Relaxed structures: AgAlO2

In AgAlO2, one O atom in 14 was replaced by H, As or Br. All runs used one cell of 28 atoms, in which the atoms and the lattice relaxed.

H substituting for O in AgAlO2 (R-3m), 1 in 14, relaxed in r2SCAN:
{"group": "R3", "cell": {"a": 7.63, "c": 18.705}, "sites": [["Ag", "3a", 0, 0, 0.003], ["Ag", "9b", 0.0487, 0.8096, 0.6685], ["Ag", "9b", 0.1456, 0.4307, 0.9992], ["Al", "3a", 0, 0, 0.5002], ["Al", "9b", 0.0516, 0.7956, 0.1712], ["Al", "9b", 0.139, 0.4301, 0.4997], ["H", "3a", 0, 0, 0.0966], ["O", "3a", 0, 0, 0.8859], ["O", "9b", 0.0427, 0.806, 0.7832], ["O", "9b", 0.0561, 0.8173, 0.5536], ["O", "9b", 0.1456, 0.4281, 0.1169], ["O", "9b", 0.1533, 0.4402, 0.8792]]}

H substituting for O in AgAlO2 (R-3m), 1 in 14, relaxed in PBEsol:
{"group": "R3", "cell": {"a": 7.63, "c": 18.553}, "sites": [["Ag", "3a", 0, 0, 0.9956], ["Ag", "9b", 0.0487, 0.2368, 0.6675], ["Ag", "9b", 0.1429, 0.7159, 0.9986], ["Al", "3a", 0, 0, 0.5], ["Al", "9b", 0.0429, 0.2364, 0.1669], ["Al", "9b", 0.1305, 0.7179, 0.496], ["H", "3a", 0, 0, 0.9006], ["O", "3a", 0, 0, 0.1139], ["O", "9b", 0.0464, 0.2274, 0.7863], ["O", "9b", 0.0504, 0.2389, 0.5507], ["O", "9b", 0.1397, 0.7104, 0.8843], ["O", "9b", 0.1502, 0.7221, 0.113]]}

H substituting for O in AgAlO2 (R-3m), 1 in 14, relaxed in r2SCAN+rVV10:
{"group": "R3", "cell": {"a": 7.6, "c": 18.636}, "sites": [["Ag", "3a", 0, 0, 0.9956], ["Ag", "9b", 0.0483, 0.2366, 0.6676], ["Ag", "9b", 0.143, 0.7155, 0.9985], ["Al", "3a", 0, 0, 0.5001], ["Al", "9b", 0.0428, 0.2365, 0.1669], ["Al", "9b", 0.1301, 0.7179, 0.4959], ["H", "3a", 0, 0, 0.9002], ["O", "3a", 0, 0, 0.114], ["O", "9b", 0.0464, 0.2272, 0.7868], ["O", "9b", 0.0507, 0.2389, 0.5503], ["O", "9b", 0.1397, 0.7102, 0.8839], ["O", "9b", 0.1502, 0.7221, 0.1133]]}

H substituting for O in AgAlO2 (R-3m), 1 in 14, relaxed in HSE06:
{"group": "R3", "cell": {"a": 7.66, "c": 18.714}, "sites": [["Ag", "3a", 0, 0, 0.9996], ["Ag", "9b", 0.0485, 0.8088, 0.6691], ["Ag", "9b", 0.1467, 0.4317, 0.9996], ["Al", "3a", 0, 0, 0.5011], ["Al", "9b", 0.0526, 0.7938, 0.1721], ["Al", "9b", 0.1377, 0.43, 0.4994], ["H", "3a", 0, 0, 0.0905], ["O", "3a", 0, 0, 0.8852], ["O", "9b", 0.0408, 0.8048, 0.7832], ["O", "9b", 0.0573, 0.8178, 0.5548], ["O", "9b", 0.1467, 0.4291, 0.1182], ["O", "9b", 0.1551, 0.4411, 0.8781]]}

As substituting for O in AgAlO2 (R-3m), 1 in 14, spin-polarized, relaxed in r2SCAN:
{"group": "R3", "cell": {"a": 7.693, "c": 19.273}, "sites": [["Ag", "3a", 0, 0, 0.9711], ["Ag", "9b", 0.0516, 0.8088, 0.6697], ["Ag", "9b", 0.1443, 0.4232, 0.0035], ["Al", "3a", 0, 0, 0.5048], ["Al", "9b", 0.0533, 0.7952, 0.1762], ["Al", "9b", 0.1369, 0.4284, 0.4959], ["As", "3a", 0, 0, 0.0856], ["O", "3a", 0, 0, 0.8699], ["O", "9b", 0.04, 0.7998, 0.7829], ["O", "9b", 0.0557, 0.816, 0.556], ["O", "9b", 0.1478, 0.4355, 0.1211], ["O", "9b", 0.1489, 0.4323, 0.8843]]}

As substituting for O in AgAlO2 (R-3m), 1 in 14, spin-polarized, relaxed in PBEsol:
{"group": "R3", "cell": {"a": 7.695, "c": 19.113}, "sites": [["Ag", "3a", 0, 0, 0.0284], ["Ag", "9b", 0.0546, 0.2438, 0.6633], ["Ag", "9b", 0.1419, 0.719, 0.9971], ["Al", "3a", 0, 0, 0.4954], ["Al", "9b", 0.0418, 0.2386, 0.1711], ["Al", "9b", 0.1287, 0.7197, 0.4901], ["As", "3a", 0, 0, 0.9133], ["O", "3a", 0, 0, 0.1301], ["O", "9b", 0.046, 0.2313, 0.5466], ["O", "9b", 0.0496, 0.235, 0.7813], ["O", "9b", 0.1332, 0.7071, 0.8845], ["O", "9b", 0.1503, 0.7234, 0.1103]]}

As substituting for O in AgAlO2 (R-3m), 1 in 14, spin-polarized, relaxed in r2SCAN+rVV10:
{"group": "R3", "cell": {"a": 7.667, "c": 19.2}, "sites": [["Ag", "3a", 0, 0, 0.9713], ["Ag", "9b", 0.0516, 0.8088, 0.6696], ["Ag", "9b", 0.1443, 0.4237, 0.0034], ["Al", "3a", 0, 0, 0.5048], ["Al", "9b", 0.0532, 0.7954, 0.1762], ["Al", "9b", 0.1368, 0.4283, 0.4958], ["As", "3a", 0, 0, 0.0859], ["O", "3a", 0, 0, 0.87], ["O", "9b", 0.04, 0.7999, 0.7826], ["O", "9b", 0.0561, 0.8162, 0.5561], ["O", "9b", 0.1479, 0.4355, 0.1207], ["O", "9b", 0.1484, 0.432, 0.8847]]}

As substituting for O in AgAlO2 (R-3m), 1 in 14, spin-polarized, relaxed in HSE06:
{"group": "R3", "cell": {"a": 7.709, "c": 19.272}, "sites": [["Ag", "3a", 0, 0, 0.0304], ["Ag", "9b", 0.0564, 0.2461, 0.6629], ["Ag", "9b", 0.1417, 0.7199, 0.9967], ["Al", "3a", 0, 0, 0.4948], ["Al", "9b", 0.0414, 0.2385, 0.171], ["Al", "9b", 0.1279, 0.7203, 0.4901], ["As", "3a", 0, 0, 0.9159], ["O", "3a", 0, 0, 0.1312], ["O", "9b", 0.0459, 0.2313, 0.5452], ["O", "9b", 0.05, 0.2336, 0.7827], ["O", "9b", 0.1319, 0.7064, 0.8838], ["O", "9b", 0.1493, 0.7223, 0.1102]]}

Br substituting for O in AgAlO2 (R-3m), 1 in 14, relaxed in r2SCAN:
{"group": "R3", "cell": {"a": 7.692, "c": 19.465}, "sites": [["Ag", "3a", 0, 0, 0.0283], ["Ag", "9b", 0.0475, 0.233, 0.6638], ["Ag", "9b", 0.1413, 0.7128, 0.9969], ["Al", "3a", 0, 0, 0.4958], ["Al", "9b", 0.0399, 0.2381, 0.1713], ["Al", "9b", 0.1249, 0.7213, 0.4893], ["Br", "3a", 0, 0, 0.9106], ["O", "3a", 0, 0, 0.1287], ["O", "9b", 0.0495, 0.2335, 0.5445], ["O", "9b", 0.0513, 0.2332, 0.7855], ["O", "9b", 0.1322, 0.7048, 0.8839], ["O", "9b", 0.1519, 0.7263, 0.1103]]}

Br substituting for O in AgAlO2 (R-3m), 1 in 14, relaxed in PBEsol:
{"group": "R3", "cell": {"a": 7.692, "c": 19.294}, "sites": [["Ag", "3a", 0, 0, 0.9726], ["Ag", "9b", 0.0466, 0.8082, 0.6695], ["Ag", "9b", 0.1476, 0.4331, 0.0026], ["Al", "3a", 0, 0, 0.5037], ["Al", "9b", 0.0543, 0.7917, 0.1777], ["Al", "9b", 0.1352, 0.4283, 0.4952], ["Br", "3a", 0, 0, 0.0907], ["O", "3a", 0, 0, 0.8716], ["O", "9b", 0.039, 0.7991, 0.7822], ["O", "9b", 0.0607, 0.8198, 0.5566], ["O", "9b", 0.1493, 0.4326, 0.121], ["O", "9b", 0.1505, 0.4329, 0.8824]]}

Br substituting for O in AgAlO2 (R-3m), 1 in 14, relaxed in r2SCAN+rVV10:
{"group": "R3", "cell": {"a": 7.665, "c": 19.395}, "sites": [["Ag", "3a", 0, 0, 0.9718], ["Ag", "9b", 0.0464, 0.8082, 0.6697], ["Ag", "9b", 0.1475, 0.4333, 0.0028], ["Al", "3a", 0, 0, 0.504], ["Al", "9b", 0.0545, 0.7916, 0.1775], ["Al", "9b", 0.1352, 0.4285, 0.4953], ["Br", "3a", 0, 0, 0.0897], ["O", "3a", 0, 0, 0.8713], ["O", "9b", 0.0385, 0.7989, 0.7826], ["O", "9b", 0.0602, 0.819, 0.5565], ["O", "9b", 0.1494, 0.433, 0.1218], ["O", "9b", 0.1511, 0.4332, 0.8816]]}

Br substituting for O in AgAlO2 (R-3m), 1 in 14, relaxed in HSE06:
{"group": "R3", "cell": {"a": 7.713, "c": 19.455}, "sites": [["Ag", "3a", 0, 0, 0.0293], ["Ag", "9b", 0.0482, 0.2332, 0.6635], ["Ag", "9b", 0.1406, 0.7131, 0.9967], ["Al", "3a", 0, 0, 0.4953], ["Al", "9b", 0.0391, 0.2379, 0.1715], ["Al", "9b", 0.1247, 0.7219, 0.4892], ["Br", "3a", 0, 0, 0.9118], ["O", "3a", 0, 0, 0.1294], ["O", "9b", 0.0494, 0.2331, 0.5439], ["O", "9b", 0.052, 0.2329, 0.7862], ["O", "9b", 0.1315, 0.7039, 0.8842], ["O", "9b", 0.1512, 0.7259, 0.1096]]}
